Relaxed point defects in Tl3PmCl6 (P21/c)

Each is one defect in a periodic cell, named by the atoms that it adds and removes. Nearby atoms may have rearranged, and its site needn't be the most stable one. Unless it was free, the lattice is the bulk crystal's, which may come from another functional.

One Cl vacancy (Cl35Pm6Tl18, charge +1), relaxed in r2SCAN+rVV10:
59
Lattice="-7.1882 8.3063 -0.188 -7.9856 0 -10.6976 -6.3908 -8.3063 10.3216" pbc="T T T"
Pm -11.689 4.222 -10.672
Tl -8.056 0.004 -10.556
Cl -10.528 2.079 -9.459
Cl -12.732 4.972 -8.268
Cl -6.59 0.628 -7.874
Cl -8.884 -2.133 -6.677
Tl -11.005 3.848 -6.002
Pm -14.764 0.081 -5.672
Pm -7.218 -0.4 -5.487
Tl -11.189 -3.987 -5.398
Cl -12.317 -1.03 -5.326
Cl -13.582 2.475 -5.004
Cl -12.227 6.622 -5.001
Cl -6.614 2.027 -4.527
Cl -8.779 -0.713 -3.341
Cl -15.404 -0.321 -3.077
Tl -18.394 0.725 -3.133
Cl -10.081 3.647 -2.976
Tl -14.339 -3.394 -2.868
Tl -11.508 0.716 -2.864
Cl -16.964 3.558 -2.906
Tl -4.045 0.704 -2.758
Tl -14.23 4.802 -2.845
Tl -7.135 4.862 -2.798
Cl -11.927 -1.88 -1.133
Cl -13.176 2.821 -0.804
Cl -13.063 -5.456 -0.748
Cl -4.672 -1.807 -0.732
Tl -7.301 0.02 -0.599
Cl -5.911 2.817 -0.629
Pm -10.784 4.06 -0.387
Pm -10.721 -4.147 -0.257
Tl -14.305 -0.027 -0.178
Cl -15.728 -2.802 0.12
Cl -8.462 5.372 0.089
Cl -8.44 -2.762 0.274
Cl -9.708 1.676 0.317
Cl -16.77 1.863 0.424
Tl -14.31 -4.746 2.144
Tl -3.401 -0.871 2.189
Tl -17.304 -0.664 2.217
Cl -11.517 4.457 2.209
Cl -11.536 -3.572 2.276
Tl -7.462 3.352 2.297
Tl -7.296 -4.793 2.448
Cl -6.24 0.378 2.376
Tl -10.154 -0.703 2.52
Cl -12.943 0.709 2.507
Cl -15.049 -2.231 4.021
Cl -7.908 -2.339 4.493
Cl -9.084 -6.968 4.617
Cl -9.106 1.426 4.602
Pm -13.907 0.065 4.946
Tl -10.449 -4.182 5.147
Cl -11.624 -1.302 5.46
Cl -5.608 -5.958 6.072
Cl -14.831 -0.55 7.432
Cl -9.07 -4.811 7.929
Cl -11.238 -1.826 9.346

One Cl vacancy (Cl35Pm6Tl18, atomic moments summing to 0.3 μB), relaxed in r2SCAN+rVV10:
59
Lattice="-7.1882 8.3063 -0.188 -7.9856 0 -10.6976 -6.3908 -8.3063 10.3216" pbc="T T T"
Pm -11.495 4.126 -10.66
Tl -7.67 -0.037 -9.874
Cl -10.377 1.806 -9.886
Cl -12.484 4.655 -8.191
Cl -8.723 -2.209 -6.583
Cl -9.946 1.326 -6.095
Pm -14.804 -0.011 -5.577
Pm -7.656 0.011 -5.496
Tl -11.072 4.259 -5.471
Cl -12.466 -1.321 -5.099
Cl -12.532 7.019 -5.122
Cl -6.524 2.406 -4.974
Cl -13.633 2.33 -4.848
Cl -15.686 -0.576 -3.077
Cl -8.551 -0.591 -3.063
Tl -18.566 0.734 -3.119
Tl -11.368 0.777 -3.027
Cl -17.087 3.595 -2.996
Tl -14.281 -3.471 -2.885
Tl -4.083 0.759 -2.88
Tl -14.248 4.821 -2.923
Cl -9.67 3.52 -2.756
Tl -6.982 5.07 -2.582
Cl -11.955 -1.8 -1.167
Cl -4.692 -1.902 -1.049
Cl -18.941 -1.724 -0.999
Cl -13.04 2.754 -0.89
Cl -13.044 -5.596 -0.801
Cl -5.843 2.866 -0.569
Pm -10.805 -4.105 -0.317
Tl -7.141 0.014 -0.29
Pm -10.731 4.115 -0.332
Tl -14.465 -0.097 -0.217
Cl -15.503 -3.004 0.11
Cl -8.451 -2.82 0.204
Cl -8.461 5.485 0.259
Cl -16.849 1.894 0.373
Cl -9.605 1.798 0.556
Tl -18.002 -0.51 2.115
Cl -11.661 -3.539 2.197
Tl -14.346 -5.002 2.29
Tl -7.324 -4.891 2.335
Cl -4.524 -3.644 2.328
Tl -10.208 -0.709 2.446
Cl -12.96 0.633 2.413
Tl -7.307 3.374 2.355
Tl -3.197 -0.734 2.516
Cl -6.018 0.48 2.553
Cl -15.095 -2.31 3.853
Cl -7.891 -2.35 4.246
Cl -9.14 -6.99 4.461
Cl -9.144 1.305 4.586
Pm -14.028 -0.014 4.843
Tl -10.419 4.141 4.912
Tl -10.353 -4.12 4.971
Cl -11.717 -1.334 5.454
Cl -12.867 2.312 5.715
Cl -14.941 -0.552 7.348
Cl -9.138 -4.645 7.793

One Cl vacancy (Cl35Pm6Tl18, charge -1), loosely relaxed in r2SCAN+rVV10:
59
Lattice="-7.1882 8.3063 -0.188 -7.9856 0 -10.6976 -6.3908 -8.3063 10.3216" pbc="T T T"
Pm -11.394 4.001 -10.586
Tl -14.675 8.066 -10.367
Cl -12.448 4.615 -8.163
Cl -15.931 5.824 -6.57
Cl -9.891 1.157 -6.073
Pm -7.58 -0.193 -5.649
Tl -10.703 4.245 -5.608
Pm -14.744 0.004 -5.513
Cl -6.446 2.198 -5.172
Cl -12.464 6.873 -5.13
Cl -12.463 -1.361 -5.033
Cl -13.5 2.34 -4.932
Cl -8.396 -0.515 -3.117
Tl -18.509 0.801 -3.054
Cl -15.512 -0.377 -2.967
Tl -11.302 0.793 -2.993
Tl -4.282 0.85 -2.97
Tl -14.248 4.793 -2.965
Cl -9.997 -4.537 -2.856
Tl -14.346 -3.393 -2.904
Cl -9.653 3.617 -2.714
Tl -6.879 5.656 -2.192
Cl -4.739 -1.92 -1.053
Cl -12.11 -1.683 -1.076
Cl -13.004 -5.601 -0.913
Cl -13.105 2.697 -0.897
Cl -18.432 -1.678 -0.839
Cl -5.86 2.983 -0.553
Pm -10.897 -3.982 -0.358
Tl -7.098 0.073 -0.326
Pm -10.831 4.068 -0.347
Cl -15.314 -3.304 0.1
Cl -8.549 -2.687 0.149
Tl -14.82 -0.342 0.21
Cl -16.93 2.018 0.267
Cl -8.608 5.424 0.446
Cl -9.642 1.773 0.531
Cl -2.371 1.571 0.661
Tl -18.12 -0.394 2.06
Tl -14.206 -5.581 2.19
Cl -11.693 -3.555 2.18
Tl -7.475 -4.824 2.258
Cl -4.662 -3.634 2.287
Tl -7.259 3.269 2.352
Tl -10.248 -0.695 2.486
Cl -12.922 0.828 2.463
Tl -3.143 -0.836 2.553
Cl -6.019 0.354 2.583
Cl -15.036 -2.082 3.584
Cl -9.165 -6.788 4.437
Cl -7.924 -2.334 4.409
Cl -9.061 1.312 4.6
Pm -14.11 0.102 4.8
Tl -10.536 4.074 4.853
Tl -10.533 -3.994 5.059
Cl -11.803 -1.173 5.501
Cl -5.727 -5.981 6.02
Cl -15.218 -0.527 7.166
Cl -9.193 -4.632 7.798

One Cl vacancy (Cl35Pm6Tl18, charge -3), relaxed in r2SCAN+rVV10:
59
Lattice="-7.1882 8.3063 -0.188 -7.9856 0 -10.6976 -6.3908 -8.3063 10.3216" pbc="T T T"
Tl -7.362 -0.264 -9.231
Cl -12.493 4.63 -8.363
Tl -8.699 2.42 -7.97
Cl -15.746 5.736 -6.621
Tl -10.546 4.244 -5.865
Pm -7.49 -0.155 -5.834
Cl -10.032 0.968 -5.712
Pm -14.623 -0.066 -5.579
Cl -12.359 6.939 -5.253
Cl -6.633 2.292 -5.157
Cl -13.37 2.296 -5.108
Cl -12.448 -1.583 -5
Cl -8.235 -0.57 -3.165
Tl -14.245 4.796 -3.239
Cl -10.168 -4.296 -2.961
Cl -15.21 -0.183 -2.959
Tl -18.199 0.895 -3.039
Tl -11.283 0.639 -2.892
Tl -4.354 0.856 -2.947
Tl -14.284 -3.346 -2.781
Cl -9.892 3.528 -2.812
Tl -6.771 6.371 -1.509
Cl -4.847 -1.988 -1.249
Cl -18.029 -1.692 -1.204
Cl -12.945 -5.798 -0.854
Cl -12.159 -1.74 -0.879
Cl -13.261 2.698 -0.937
Cl -5.963 3.197 -0.762
Pm -17.823 -4.289 -0.452
Tl -7.076 0.101 -0.401
Pm -10.984 4.012 -0.42
Pm -10.94 -4.073 -0.333
Cl -15.313 -3.54 0.125
Cl -8.626 -2.621 0.103
Cl -16.77 1.973 0.059
Cl -2.911 1.436 0.322
Cl -9.762 1.69 0.443
Cl -8.775 5.248 0.531
Tl -14.98 -0.542 0.617
Tl -17.975 -0.525 2.056
Tl -7.61 -4.745 2.218
Cl -4.843 -3.5 2.165
Cl -11.53 -3.73 2.27
Tl -7.208 3.171 2.25
Tl -10.361 -0.755 2.512
Tl -2.775 -0.749 2.482
Cl -5.919 0.242 2.522
Cl -12.923 1.062 2.541
Cl -14.688 -2.009 3.712
Cl -9.15 -6.674 4.459
Cl -8.069 -2.321 4.508
Cl -8.932 1.298 4.564
Tl -10.502 4.027 4.57
Pm -14.065 0.283 4.901
Tl -10.806 -3.919 5.265
Cl -11.712 -0.963 5.553
Cl -5.579 -5.841 6.12
Cl -15.246 -0.319 7.235
Cl -9.04 -4.786 7.685

One Cl vacancy (Cl35Pm6Tl18, charge -2, atomic moments summing to 0.4 μB), relaxed in r2SCAN+rVV10:
59
Lattice="-7.1882 8.3063 -0.188 -7.9856 0 -10.6976 -6.3908 -8.3063 10.3216" pbc="T T T"
Pm -11.42 3.99 -10.642
Tl -14.7 8.184 -10.036
Cl -12.455 4.587 -8.217
Tl -8.25 2.65 -7.992
Cl -15.863 5.721 -6.582
Pm -7.434 -0.241 -5.919
Cl -9.911 0.987 -5.92
Tl -10.514 4.162 -5.796
Pm -14.743 0.002 -5.525
Cl -6.425 2.177 -5.3
Cl -12.368 6.803 -5.155
Cl -12.492 -1.42 -5.021
Cl -13.419 2.293 -4.965
Cl -8.163 -0.489 -3.247
Tl -14.207 4.838 -3.096
Cl -15.493 -0.323 -2.96
Tl -11.164 0.731 -3.014
Tl -18.472 0.829 -2.958
Tl -4.377 0.818 -3.024
Cl -10.012 -4.504 -2.838
Tl -14.353 -3.336 -2.837
Cl -9.73 3.639 -2.779
Tl -6.794 5.995 -1.935
Cl -4.776 -1.898 -1.041
Cl -12.139 -1.688 -1.045
Cl -13.021 -5.638 -0.861
Cl -18.298 -1.691 -0.888
Cl -13.145 2.731 -0.92
Cl -5.904 3.044 -0.615
Tl -7.133 0.1 -0.417
Pm -10.865 4.071 -0.389
Pm -10.944 -3.99 -0.316
Cl -15.326 -3.395 0.109
Cl -8.607 -2.623 0.137
Cl -16.921 2.026 0.251
Tl -14.946 -0.437 0.455
Cl -9.674 1.758 0.472
Cl -8.657 5.426 0.472
Cl -2.543 1.499 0.587
Tl -17.992 -0.499 2.123
Tl -7.491 -4.78 2.194
Cl -11.742 -3.565 2.219
Cl -4.654 -3.64 2.282
Tl -7.27 3.229 2.278
Tl -10.294 -0.696 2.481
Cl -6.03 0.294 2.544
Cl -12.899 0.96 2.502
Tl -3.121 -0.85 2.591
Cl -14.936 -1.957 3.567
Cl -9.16 -6.718 4.425
Cl -7.995 -2.308 4.396
Cl -9.043 1.34 4.58
Pm -14.085 0.209 4.857
Tl -10.515 4.069 4.855
Tl -10.615 -3.951 5.111
Cl -11.759 -1.079 5.52
Cl -5.684 -5.905 6.111
Cl -15.267 -0.456 7.182
Cl -9.172 -4.7 7.773

One interstitial H atom (Cl36HPm6Tl18, charge +1), loosely relaxed in r2SCAN+rVV10:
61
Lattice="-7.1882 8.3063 -0.188 -7.9856 0 -10.6976 -6.3908 -8.3063 10.3216" pbc="T T T"
Cl -10.433 1.808 -9.957
Cl -7.035 0.327 -8.059
Cl -12.344 4.647 -8.147
Cl -8.877 -2.41 -6.02
Cl -10.07 1.402 -5.986
Pm -7.783 0.027 -5.468
Tl -11.119 4.312 -5.327
Cl -12.526 -1.314 -5.135
Cl -12.606 7.114 -5.1
Cl -13.761 2.464 -5.04
Cl -6.634 2.422 -4.818
Tl -14.527 4.911 -3.192
Cl -15.575 -0.386 -3.084
Tl -18.474 0.735 -3.069
Tl -11.476 0.77 -3.084
Tl -4.392 1.134 -3.048
Cl -8.975 7.485 -3.05
Cl -10.073 -4.612 -2.867
Cl -8.647 -0.425 -2.942
Tl -14.273 -3.309 -2.84
Cl -9.642 3.418 -2.652
Tl -6.959 4.912 -2.628
H -10.433 6.767 -2.168
Cl -4.347 -1.934 -1.23
Cl -19.069 -1.789 -1.115
Cl -11.934 -1.718 -1.087
Cl -13.016 2.949 -0.912
Cl -13.137 -5.398 -0.754
Cl -5.883 2.89 -0.566
Pm -17.917 -4.127 -0.376
Pm -10.823 -4.064 -0.307
Tl -7.107 0.038 -0.295
Tl -14.35 0.084 -0.255
Pm -10.587 3.867 -0.181
Cl -15.622 -2.778 0.096
Cl -8.493 -2.738 0.181
Cl -16.868 1.906 0.272
Cl -8.472 5.479 0.315
Cl -9.481 1.657 0.756
Tl -17.64 -0.656 2.121
Tl -14.515 -4.911 2.211
Tl -7.411 -4.777 2.247
Cl -11.705 -3.622 2.217
Cl -4.605 -3.466 2.214
Cl -5.936 0.493 2.521
Tl -10.348 -0.789 2.551
Tl -3.066 -0.711 2.639
Cl -13.022 0.784 2.551
Tl -7.165 3.476 2.623
Cl -15.227 -2.205 3.818
Cl -7.961 -2.309 4.25
Cl -9.217 -6.88 4.489
Cl -9.206 1.304 4.591
Pm -14.146 0.036 4.876
Tl -10.443 -4.018 4.989
Pm -6.843 0.036 5.041
Tl -3.541 -4.261 5.103
Cl -11.876 -1.294 5.552
Cl -5.878 -6.141 6.32
Cl -9.119 -4.602 7.776
Tl -6.452 -8.208 10.082

One interstitial H atom (Cl36HPm6Tl18, charge -1), loosely relaxed in r2SCAN+rVV10:
61
Lattice="-7.1882 8.3063 -0.188 -7.9856 0 -10.6976 -6.3908 -8.3063 10.3216" pbc="T T T"
Cl -10.372 1.844 -10.017
Cl -12.523 4.798 -8.325
Cl -6.706 0.513 -7.886
Cl -15.837 5.906 -6.367
Cl -9.872 1.296 -6.01
Tl -11.325 4.031 -5.56
Cl -12.466 -1.302 -5.277
Pm -7.596 -0.025 -5.347
Cl -12.444 6.972 -5.055
Cl -13.805 2.301 -4.874
Cl -6.479 2.303 -4.543
Cl -15.573 -0.453 -3.382
Tl -14.356 -3.313 -3.196
Tl -18.383 0.729 -3.196
Tl -11.431 0.686 -3.137
Cl -17.059 3.629 -3.013
Cl -8.526 -0.513 -2.859
Tl -14.284 4.939 -2.942
Cl -9.886 3.533 -2.795
Tl -4.182 0.718 -2.707
Tl -7.096 4.891 -2.737
Cl -11.955 -1.854 -1.254
Cl -13.162 -5.452 -0.892
Cl -4.696 -1.877 -0.94
Cl -13.109 2.819 -0.873
Tl -21.505 0.018 -0.611
Cl -5.919 2.857 -0.622
Tl -14.412 -0.008 -0.515
Pm -10.851 -4.153 -0.348
Pm -10.782 4.095 -0.3
Pm -3.594 4.147 -0.102
Cl -15.689 -2.794 0.076
Cl -8.521 -2.872 0.248
Cl -8.449 5.424 0.241
Cl -16.915 1.791 0.258
Tl -7.04 -0.053 0.376
Cl -9.653 1.828 0.663
Tl -14.505 -4.894 2.14
Cl -11.725 -3.692 2.168
Tl -7.365 -4.953 2.338
Cl -4.587 -3.552 2.342
Tl -17.425 -0.713 2.252
Cl -13.2 0.503 2.346
Tl -7.284 3.41 2.402
Tl -10.082 -0.747 2.478
Tl -2.858 -0.806 2.576
H -7.756 -0.379 2.63
Cl -5.212 1 2.643
Cl -15.16 -2.37 4.066
Cl -9.132 -6.987 4.562
Cl -7.741 -2.65 4.551
Pm -6.826 -0.028 4.615
Cl -9.215 1.358 4.612
Pm -13.999 -0.038 4.861
Tl -10.427 -4.157 4.963
Tl -3.271 -4.155 5.129
Cl -11.714 -1.355 5.512
Cl -12.857 2.268 5.712
Cl -14.945 -0.558 7.372
Cl -9.105 -4.726 7.719
Cl -11.092 -1.839 9.339

One interstitial H atom (Cl36HPm6Tl18, atomic moments summing to 0.6 μB), relaxed in r2SCAN+rVV10:
61
Lattice="-7.1882 8.3063 -0.188 -7.9856 0 -10.6976 -6.3908 -8.3063 10.3216" pbc="T T T"
Cl -10.418 1.817 -9.907
Cl -12.483 4.677 -8.283
Cl -6.684 0.551 -7.925
Cl -8.741 -2.313 -6.272
Cl -9.927 1.34 -5.978
Tl -11.21 4.157 -5.493
Pm -7.618 0.011 -5.429
Cl -12.487 -1.384 -5.089
Cl -12.483 7.002 -5.097
Cl -13.683 2.258 -4.812
Cl -6.509 2.336 -4.572
Cl -15.74 -0.631 -3.179
Tl -18.511 0.696 -3.156
Cl -17.097 3.547 -3.083
Tl -11.333 0.734 -3.012
Tl -14.283 4.852 -3.006
Tl -14.249 -3.453 -2.935
Cl -8.523 -0.568 -2.932
Tl -4.204 0.732 -2.767
Cl -9.893 3.594 -2.732
Tl -7.1 4.874 -2.685
Cl -11.872 -1.883 -1.17
Cl -4.852 -1.777 -0.97
Cl -13.079 2.773 -0.892
Cl -13.102 -5.486 -0.842
Cl -5.929 2.795 -0.595
Pm -10.744 -4.212 -0.371
Tl -14.363 -0.046 -0.438
Pm -10.869 4.231 -0.275
Tl -7.359 -0.031 -0.111
Pm -3.596 4.111 -0.087
Cl -8.347 -3.082 0.085
Cl -15.657 -2.855 0.064
Cl -16.893 1.714 0.254
Cl -8.536 5.531 0.298
Cl -9.724 2.026 0.743
H -8.958 -0.638 1.119
Tl -14.453 -4.877 2.16
Cl -11.584 -3.62 2.153
Tl -17.476 -0.769 2.212
Tl -7.365 -4.992 2.306
Cl -4.705 -3.474 2.358
Cl -13.079 0.47 2.387
Tl -7.322 3.439 2.37
Cl -5.888 0.554 2.543
Tl -10.342 -0.773 2.558
Tl -3.087 -0.723 2.627
Cl -15.135 -2.361 4.017
Cl -7.981 -2.355 4.115
Cl -9.131 -7.012 4.493
Cl -9.151 1.238 4.506
Tl -10.433 4.1 4.837
Pm -14.031 -0.042 4.9
Tl -10.4 -4.197 4.999
Pm -6.807 -0.065 5.028
Cl -11.734 -1.385 5.493
Cl -12.867 2.273 5.718
Cl -14.981 -0.591 7.377
Cl -9.052 -4.765 7.748
Cl -11.118 -1.875 9.403
Tl -13.57 -0.006 10.117

One interstitial H atom (Cl36HPm6Tl18, charge +1), loosely relaxed in HSE06:
61
Lattice="-7.1882 8.3063 -0.188 -7.9856 0 -10.6976 -6.3908 -8.3063 10.3216" pbc="T T T"
Pm -11.534 4.175 -10.699
Cl -10.421 1.831 -9.985
Cl -12.301 4.643 -8.16
Cl -7.087 0.326 -8.044
Cl -8.902 -2.375 -6.029
Cl -10.029 1.423 -5.954
Pm -7.78 0.022 -5.466
Tl -11.104 4.334 -5.322
Cl -12.555 -1.34 -5.156
Cl -12.639 7.101 -5.107
Cl -13.728 2.418 -5.012
Cl -6.615 2.391 -4.812
Tl -14.56 4.868 -3.184
Cl -15.534 -0.387 -3.097
Tl -18.426 0.703 -3.081
Tl -11.448 0.721 -3.099
Tl -4.365 1.125 -3.081
Cl -8.964 7.472 -3.065
Cl -10.118 -4.6 -2.857
Cl -8.6 -0.431 -2.945
Tl -14.304 -3.338 -2.833
Cl -9.669 3.417 -2.629
Tl -6.974 4.88 -2.607
H -10.441 6.738 -2.149
Cl -4.341 -1.956 -1.282
Cl -19.092 -1.819 -1.107
Cl -11.963 -1.745 -1.07
Cl -12.991 2.953 -0.91
Cl -13.112 -5.4 -0.738
Cl -5.866 2.879 -0.541
Pm -10.833 -4.061 -0.307
Tl -7.096 0.036 -0.283
Tl -14.348 0.08 -0.237
Pm -10.58 3.843 -0.167
Cl -15.655 -2.774 0.078
Cl -8.529 -2.73 0.166
Cl -16.845 1.944 0.254
Cl -8.526 5.485 0.3
Cl -9.467 1.692 0.773
Tl -17.692 -0.62 2.131
Tl -14.494 -4.882 2.195
Tl -7.411 -4.749 2.243
Cl -11.666 -3.621 2.205
Cl -4.595 -3.451 2.18
Cl -5.972 0.499 2.54
Tl -10.362 -0.762 2.555
Cl -13.039 0.805 2.589
Tl -7.133 3.509 2.614
Tl -3.08 -0.67 2.658
Cl -15.23 -2.154 3.788
Cl -7.976 -2.279 4.259
Cl -9.171 -6.859 4.492
Cl -9.163 1.311 4.591
Pm -14.143 0.03 4.89
Tl -10.441 -4.008 4.996
Pm -6.834 0.034 5.043
Tl -3.554 -4.287 5.073
Cl -11.899 -1.311 5.542
Cl -5.863 -6.181 6.337
Cl -9.148 -4.583 7.787
Tl -6.463 -8.203 10.059

One interstitial H atom (Cl36HPm6Tl18, atomic moments summing to 0.6 μB), relaxed in HSE06:
61
Lattice="-7.1882 8.3063 -0.188 -7.9856 0 -10.6976 -6.3908 -8.3063 10.3216" pbc="T T T"
Cl -10.403 1.851 -9.916
Cl -12.452 4.672 -8.299
Cl -6.722 0.547 -7.909
Cl -8.754 -2.28 -6.267
Cl -9.885 1.35 -5.968
Tl -11.213 4.157 -5.494
Pm -7.613 0.006 -5.431
Cl -12.527 -1.393 -5.107
Cl -12.513 6.997 -5.111
Cl -13.675 2.211 -4.812
Cl -6.5 2.304 -4.578
Cl -15.705 -0.636 -3.207
Tl -18.485 0.668 -3.165
Cl -17.143 3.564 -3.069
Tl -11.308 0.708 -3.022
Tl -14.309 4.824 -3.004
Tl -14.269 -3.485 -2.924
Cl -8.487 -0.554 -2.947
Tl -4.184 0.698 -2.773
Cl -9.914 3.598 -2.716
Tl -7.118 4.845 -2.67
Cl -11.883 -1.902 -1.151
Cl -4.867 -1.816 -0.962
Cl -13.041 2.767 -0.877
Cl -13.081 -5.497 -0.832
Cl -5.892 2.786 -0.585
Pm -10.757 -4.215 -0.371
Tl -14.369 -0.047 -0.434
Pm -10.866 4.232 -0.278
Tl -7.359 -0.033 -0.103
Pm -3.596 4.109 -0.08
Cl -8.374 -3.081 0.06
Cl -15.694 -2.851 0.058
Cl -16.884 1.744 0.241
Cl -8.573 5.538 0.287
Cl -9.714 2.056 0.732
H -8.943 -0.626 1.182
Cl -11.544 -3.621 2.142
Tl -14.425 -4.849 2.154
Tl -17.502 -0.739 2.217
Tl -7.347 -4.965 2.304
Cl -4.679 -3.471 2.336
Cl -13.1 0.468 2.406
Tl -7.3 3.464 2.359
Tl -10.355 -0.741 2.551
Tl -3.103 -0.69 2.631
Cl -5.908 0.557 2.567
Cl -15.147 -2.325 4.02
Cl -7.995 -2.316 4.112
Cl -9.097 -7.001 4.506
Cl -9.116 1.24 4.508
Tl -10.437 4.091 4.83
Pm -14.031 -0.039 4.896
Tl -10.398 -4.194 5.002
Pm -6.811 -0.068 5.022
Cl -11.769 -1.391 5.469
Cl -12.859 2.24 5.717
Cl -14.953 -0.592 7.353
Cl -9.089 -4.759 7.771
Cl -11.131 -1.913 9.41
Tl -13.575 -0.008 10.113

One interstitial H atom (Cl36HPm6Tl18, charge -1), relaxed in HSE06:
61
Lattice="-7.1882 8.3063 -0.188 -7.9856 0 -10.6976 -6.3908 -8.3063 10.3216" pbc="T T T"
Cl -10.36 1.874 -10.028
Cl -12.498 4.795 -8.349
Cl -6.739 0.508 -7.867
Cl -8.665 -2.357 -6.164
Cl -9.837 1.307 -5.984
Tl -11.332 4.038 -5.564
Cl -12.495 -1.293 -5.307
Pm -7.581 -0.021 -5.345
Cl -12.473 6.963 -5.06
Cl -13.796 2.275 -4.873
Cl -6.452 2.276 -4.547
Cl -15.547 -0.465 -3.396
Tl -14.376 -3.335 -3.192
Tl -18.344 0.698 -3.216
Tl -11.403 0.656 -3.14
Cl -17.1 3.642 -2.997
Cl -8.475 -0.493 -2.879
Tl -14.311 4.905 -2.924
Cl -9.92 3.54 -2.781
Tl -4.161 0.688 -2.709
Tl -7.125 4.855 -2.725
Cl -11.975 -1.881 -1.233
Cl -13.134 -5.451 -0.888
Cl -4.706 -1.916 -0.937
Cl -13.067 2.807 -0.855
Tl -21.496 0.013 -0.614
Cl -5.885 2.841 -0.61
Tl -14.42 -0.009 -0.521
Pm -10.852 -4.152 -0.344
Pm -10.774 4.094 -0.296
Pm -3.594 4.146 -0.101
Cl -15.718 -2.79 0.073
Cl -8.553 -2.871 0.235
Cl -16.899 1.826 0.249
Cl -8.48 5.427 0.225
Tl -7.055 -0.076 0.387
Cl -9.637 1.86 0.652
Tl -14.487 -4.869 2.14
Cl -11.698 -3.682 2.153
Tl -7.339 -4.925 2.325
Cl -4.553 -3.557 2.321
Tl -17.454 -0.684 2.256
Cl -13.226 0.49 2.362
Tl -7.27 3.449 2.394
Tl -10.094 -0.712 2.485
Tl -2.873 -0.776 2.591
H -7.789 -0.35 2.651
Cl -5.252 0.999 2.666
Cl -15.171 -2.34 4.072
Cl -7.761 -2.624 4.541
Cl -9.093 -6.98 4.566
Pm -6.833 -0.038 4.625
Cl -9.164 1.36 4.598
Pm -14.001 -0.041 4.863
Tl -10.424 -4.159 4.958
Tl -3.273 -4.155 5.125
Cl -11.75 -1.371 5.487
Cl -12.847 2.231 5.712
Cl -14.919 -0.562 7.354
Cl -9.14 -4.715 7.734
Cl -11.102 -1.881 9.337
